Relaxed surfaces of Ti (P63/mmc)

Miller indices refer to the conventional cell with roughly a = 2.9 Å, c = 4.7 Å. A slab's termination, or an adsorbate's site, needn't be the most stable one. Unless it was free, the lattice is the bulk crystal's, which may come from another functional.

A (10-11) slab with H added as an adsorbate (HTi24), relaxed in r2SCAN with the first 12 atoms held:
25
Lattice="4.4033 5.2887 0 -4.4033 5.2887 0 0 0 21.7593" pbc="T T F"
Ti 0 2.218 6.193
Ti -1.468 7.507 6.193
Ti 1.468 7.507 6.193
Ti -1.468 4.592 6.573
Ti 1.468 4.592 6.573
Ti 0 9.881 6.573
Ti -2.936 6.342 8.311
Ti 0 6.342 8.311
Ti 2.936 6.342 8.311
Ti 0 3.472 8.686
Ti -1.468 8.761 8.686
Ti 1.468 8.761 8.686
Ti -1.459 5.066 10.578
Ti 1.468 5.076 10.571
Ti -0.009 10.355 10.578
Ti -1.472 2.201 10.948
Ti 0.004 7.49 10.948
Ti 1.468 2.203 10.955
Ti -2.936 3.968 12.697
Ti 0.019 3.955 12.673
Ti 2.917 3.955 12.673
Ti 0.015 1.05 13.074
Ti -1.483 6.339 13.074
Ti 1.468 6.349 13.061
H -2.936 5.451 14.052

A (10-11) slab with H added as an adsorbate (HTi24), relaxed in r2SCAN with the first 12 atoms held:
25
Lattice="4.4033 5.2887 0 -4.4033 5.2887 0 0 0 21.7593" pbc="T T F"
Ti 0 2.218 6.193
Ti -1.468 7.507 6.193
Ti 1.468 7.507 6.193
Ti -1.468 4.592 6.573
Ti 1.468 4.592 6.573
Ti 0 9.881 6.573
Ti -2.936 6.342 8.311
Ti 0 6.342 8.311
Ti 2.936 6.342 8.311
Ti 0 3.472 8.686
Ti -1.468 8.761 8.686
Ti 1.468 8.761 8.686
Ti -1.466 5.066 10.57
Ti 1.468 5.08 10.566
Ti -0.002 10.355 10.57
Ti 1.468 2.23 10.94
Ti -1.472 2.202 10.966
Ti 0.004 7.491 10.966
Ti -2.936 3.949 12.706
Ti 0.047 3.991 12.737
Ti 2.889 3.991 12.737
Ti 0.019 1.056 13.039
Ti -1.487 6.345 13.039
Ti 1.468 6.304 13.109
H 1.468 4.55 13.974
